Relaxed surfaces of K2N2O5 (Pmc21)

Miller indices refer to the conventional cell with roughly a = 5.4 Å, b = 8.8 Å, c = 6.3 Å. A slab's termination, or an adsorbate's site, needn't be the most stable one. Unless it was free, the lattice is the bulk crystal's, which may come from another functional.

A (011) slab (12 K, 12 N and 30 O atoms), relaxed in r2SCAN with the first 18 atoms held:
54
Lattice="5.4941 0 0 0 10.8004 0 0 0 29.7259" pbc="T T F"
K 0 5.152 12.935
O 1.088 2.582 13.446
O 4.406 2.582 13.446
N 2.747 7.518 13.381
N 0 2.083 13.825
O 1.688 7.036 13.854
O 3.806 7.036 13.854
K 0 9.191 13.936
O 0 1.101 14.602
K 2.747 1.401 15.616
O 0 4.98 15.721
O 1.688 9.506 16.009
O 3.806 9.506 16.009
K 2.747 5.858 16.309
N 2.747 8.912 16.328
N 0 3.946 16.427
O 1.088 3.435 16.791
O 4.406 3.435 16.791
K 0 1.254 7.895
O 1.686 3.267 8.015
O 3.808 3.267 8.015
N 2.747 3.935 7.961
O 1.088 9.6 8.449
O 4.406 9.6 8.449
K 0 5.321 8.738
N 0 9.051 8.743
O 0 7.949 9.349
K 2.747 8.332 10.5
O 0 1.282 10.577
O 1.688 5.549 10.764
O 3.806 5.549 10.764
N 2.747 4.914 10.986
N 0 0.202 11.228
K 2.747 1.993 11.368
O 1.087 10.475 11.557
O 4.407 10.475 11.557
K 0 9.073 18.189
N 2.747 0.664 18.373
O 1.089 6.509 18.462
O 4.406 6.509 18.462
N 0 5.994 18.829
O 1.689 0.201 18.861
O 3.805 0.201 18.861
K 0 2.302 19.347
O 0 4.993 19.568
K 2.747 5.364 20.816
O 0 9.276 21.026
O 1.687 2.737 21.295
O 3.807 2.737 21.295
K 2.747 9.942 21.328
N 2.747 2.079 21.42
N 0 8.067 21.413
O 1.09 7.489 21.597
O 4.404 7.489 21.597

A (010) slab (8 K, 8 N and 20 O atoms), relaxed in r2SCAN:
36
Lattice="5.4941 0 0 0 6.3998 0 0 0 32.9191" pbc="T T F"
O 0 4.427 8.714
N 0 5.687 8.744
O 1.084 6.315 8.775
O 4.41 6.315 8.775
K 2.747 4.322 9.351
K 0 1.49 10.758
O 1.688 3.271 11.773
O 3.806 3.271 11.773
N 2.747 6.366 11.798
N 2.747 3.247 12.446
O 1.688 0.124 12.457
O 3.806 0.124 12.457
K 0 4.674 13.439
K 2.747 1.392 14.871
O 0 0.404 15.235
O 1.088 3.552 15.806
O 4.406 3.552 15.806
N 0 3.562 16.433
N 0 0.362 16.486
O 1.088 0.352 17.113
O 4.406 0.352 17.113
O 0 3.604 17.684
K 2.747 4.592 18.048
K 0 1.474 19.48
N 2.747 0.047 20.473
O 1.688 3.324 20.462
O 3.806 3.324 20.462
O 1.688 0.072 21.146
O 3.806 0.072 21.146
N 2.747 3.166 21.121
K 0 4.69 22.161
K 2.747 1.122 23.568
O 1.084 3.115 24.144
O 4.41 3.115 24.144
O 0 1.227 24.205
N 0 2.487 24.175

A (110) slab (12 K, 12 N and 30 O atoms), relaxed in r2SCAN:
54
Lattice="6.3998 0 0 0 10.2896 0 0 0 28.0755" pbc="T T F"
O 3.14 5.221 8.062
K 4.647 7.569 8.086
O 3.677 10.243 8.24
K 4.456 2.712 8.259
O 0.358 9.158 8.736
O 0.241 1.04 8.829
N 5.934 5.175 9.27
N 2.87 5.483 9.258
N 0.327 10.22 9.394
N 3.605 10.203 9.485
O 6.083 4.08 9.861
O 5.868 6.18 10.024
O 2.911 4.505 10.052
O 3.614 9.101 10.088
O 3.548 0.977 10.152
O 0.401 10.168 10.658
K 1.499 7.588 10.984
K 1.424 2.463 11.058
K 4.723 4.851 12.265
K 4.676 10.158 12.609
O 3.647 7.428 12.759
O 3.346 2.558 12.985
O 0.123 3.135 13.393
O 0.495 6.34 13.363
O 0.45 8.508 13.519
N 0.041 1.964 13.844
N 3.656 7.335 14.011
N 0.456 7.377 14.064
N 3.241 2.458 14.231
O 3.65 6.204 14.557
O 3.323 1.288 14.682
O 3.695 8.372 14.713
O 0.146 1.865 15.091
O 0.448 7.284 15.316
K 1.476 4.554 15.467
K 1.523 9.861 15.811
K 4.624 1.959 17.018
K 4.699 7.124 17.091
O 3.601 4.544 17.418
O 0.348 3.445 17.923
O 0.414 5.611 17.988
O 6.111 10.207 18.024
O 2.668 8.532 18.052
O 2.883 0.343 18.215
N 0.405 4.509 18.591
N 3.527 4.493 18.681
N 6.07 9.229 18.818
N 2.735 9.537 18.805
O 3.441 3.383 19.246
O 3.558 5.554 19.34
K 1.256 1.711 19.816
O 0.477 4.47 19.836
K 1.447 7.143 19.99
O 6.34 9.491 20.013
